Relaxed structures from a DFT study of the aqueous cleavage of the Si-N bond of Si(OH)3-NHSi(CH3)3 (a cluster model of SiCN) by H3PO4; 3 further explicit waters

They can include metastable forms and fragments. Learned potentials proposed many of the starting structures.

The reactants' complex (3 C, 22 H, 1 N, 10 O, 1 P and 2 Si atoms, singlet), relaxed in B3LYP-D4 in a continuum of water:
39
pbc="F F F"
C -1.487 -2.215 -1.502
Si -1.688 -0.371 -1.441
C -3.29 0.157 -0.669
C -1.321 0.457 -3.058
N -0.372 0.167 -0.251
Si 0.174 1.886 -0.075
O 0.997 2.268 -1.403
O -1.116 2.869 -0.032
O 0.984 1.949 1.328
O 2.817 0.153 1.66
P 2.61 -1.218 1.07
O 1.695 -2.101 2.031
O 3.981 -2.045 1.064
O 2.081 -1.263 -0.341
O -0.459 1.378 3.658
O 2.77 0.511 -2.234
O -0.694 -0.982 2.358
H -2.256 -2.658 -2.156
H -0.497 -2.493 -1.898
H -1.596 -2.655 -0.498
H -3.402 -0.279 0.337
H -4.133 -0.192 -1.288
H -3.355 1.252 -0.584
H -2.022 0.085 -3.823
H -0.297 0.23 -3.394
H -1.434 1.55 -2.994
H -0.647 -0.197 0.69
H 1.707 1.647 -1.753
H -1.653 2.942 0.771
H 1.731 1.276 1.48
H 0.491 -0.398 -0.449
H 0.788 -1.706 2.201
H 4.481 -2.002 1.896
H 0.095 1.723 2.923
H 0.12 1.383 4.436
H 3.688 0.801 -2.117
H 2.626 -0.192 -1.546
H -1.442 -1.528 2.642
H -0.672 -0.19 2.957

The products' complex (3 C, 22 H, 1 N, 10 O, 1 P and 2 Si atoms, singlet), relaxed in B3LYP-D4 in a continuum of water:
39
pbc="F F F"
C 0.854 0.541 -2.676
Si 0.809 2.039 -1.586
C -0.826 2.914 -1.588
C 2.266 3.162 -1.815
N 0.986 1.389 0.139
Si 0.747 -2.435 0.64
O 0.106 -2.471 -0.849
O 1.952 -1.345 0.743
O 1.372 -3.899 1.004
O -2.576 -1.319 2.758
P -1.157 -0.76 2.327
O -0.437 -0.29 3.553
O -1.298 0.231 1.191
O -0.421 -2.07 1.751
O 2.259 -0.354 3.196
O -2.126 -0.957 -1.042
O -3.964 -2.129 0.657
H 0.008 -0.129 -2.465
H 0.792 0.852 -3.732
H 1.791 -0.023 -2.538
H -1.01 3.366 -2.577
H -0.848 3.719 -0.835
H -1.647 2.211 -1.373
H 2.257 3.589 -2.832
H 2.243 3.995 -1.094
H 3.212 2.612 -1.685
H 1.318 2.105 0.796
H -0.695 -1.914 -1.035
H -2.295 -0.38 -1.801
H 0.816 -4.687 0.908
H -3.136 -1.644 1.984
H -1.865 -0.364 -0.285
H 2.177 -1.015 1.662
H 2.657 -0.958 3.84
H 1.644 0.595 0.203
H -3.404 -1.786 -0.079
H 0.086 1.014 0.534
H 1.296 -0.311 3.434
H -3.944 -3.094 0.565

An intermediate (3 C, 22 H, 1 N, 10 O, 1 P and 2 Si atoms, singlet), relaxed in B3LYP-D4 in a continuum of water:
39
pbc="F F F"
C -1.762 -3.942 -0.191
Si -1.667 -2.112 0.152
C -2.857 -1.61 1.49
C -1.898 -1.134 -1.413
N 0.015 -1.854 0.839
Si 1.003 -0.196 0.582
O 1.99 -0.686 1.834
O 1.297 -0.683 -0.973
O -0.381 0.65 1.001
O 1.999 1.311 0.368
P 1.838 2.808 0.047
O 1.906 3.613 1.399
O 0.337 3.023 -0.435
O 2.844 3.306 -0.929
O 2.529 1.164 -2.752
O -0.079 2.032 -2.804
O 0.357 2.434 3.184
H -1.602 -4.528 0.729
H -2.754 -4.205 -0.594
H -1.003 -4.246 -0.93
H -3.887 -1.851 1.179
H -2.804 -0.532 1.698
H -2.651 -2.157 2.425
H -2.905 -1.348 -1.809
H -1.823 -0.053 -1.23
H -1.163 -1.416 -2.181
H -0.041 -2.014 1.851
H 2.704 -0.063 2.033
H 1.799 -0.061 -1.54
H -0.48 1.518 0.571
H 0.852 2.006 3.9
H 3.149 1.004 -3.478
H 0.137 2.666 -1.368
H 2.872 1.938 -2.253
H 0.818 1.65 -2.963
H -0.669 1.266 -2.724
H 0.629 -2.605 0.504
H 1.347 3.208 2.138
H 0.006 1.697 2.642
